Relaxed crystal structures

CsCrTe2 (R3m), relaxed in r2SCAN:
{"group": "R3m", "cell": {"a": 4.197, "c": 25.909}, "sites": [["Cs", "3a", 0, 0, 0], ["Cr", "3a", 0, 0, 0.1677], ["Te", "3a", 0, 0, 0.5558], ["Te", "3a", 0, 0, 0.7792]]}

LiWO2 (P-1), relaxed in r2SCAN:
{"group": "P-1", "cell": {"a": 5.65, "b": 5.756, "c": 5.529, "alpha": 90.97, "beta": 75.38, "gamma": 60.15}, "sites": [["W", "2i", 0.2179, 0.7762, -0.0012], ["W", "2i", 0.2497, 0.2125, 0.0078], ["O", "2i", 0.9856, 0.1237, 0.2865], ["O", "2i", 0.4929, 0.1445, 0.269], ["O", "2i", 0.0047, 0.612, 0.2404], ["O", "2i", 0.5145, 0.6242, 0.2124], ["Li", "2i", 0.2614, -0.0093, 0.4907], ["Li", "2i", 0.2421, 0.5013, 0.4972]]}

LiWS2 (P-1), relaxed in r2SCAN:
{"group": "P-1", "cell": {"a": 6.624, "b": 6.79, "c": 6.671, "alpha": 90.02, "beta": 75.55, "gamma": 60.35}, "sites": [["W", "2i", 0.1985, 0.7901, 0.0024], ["W", "2i", 0.2466, 0.1926, 0.0061], ["S", "2i", 0.9895, 0.1123, 0.2726], ["S", "2i", 0.4972, 0.1473, 0.2409], ["S", "2i", 0.0056, 0.6046, 0.2178], ["S", "2i", 0.5236, 0.6242, 0.192], ["Li", "2i", 0.2998, -0.0332, 0.4681], ["Li", "2i", 0.2495, 0.5117, 0.4916]]}

LiWS2 (P-1), no spin, relaxed in r2SCAN:
{"group": "P-1", "cell": {"a": 6.626, "b": 6.79, "c": 6.707, "alpha": 105.13, "beta": 104.82, "gamma": 60.28}, "sites": [["W", "2i", 0.2012, 0.789, 0.0004], ["W", "2i", 0.2505, 0.1921, 0.0041], ["S", "2i", 0.1302, 0.1153, 0.2703], ["S", "2i", 0.6163, 0.1502, 0.2413], ["S", "2i", 0.1173, 0.6069, 0.2166], ["S", "2i", 0.6192, 0.6289, 0.1941], ["Li", "1b", 0, 0, 0.5], ["Li", "1f", 0.5, 0, 0.5], ["Li", "1g", 0, 0.5, 0.5], ["Li", "1h", 0.5, 0.5, 0.5]]}
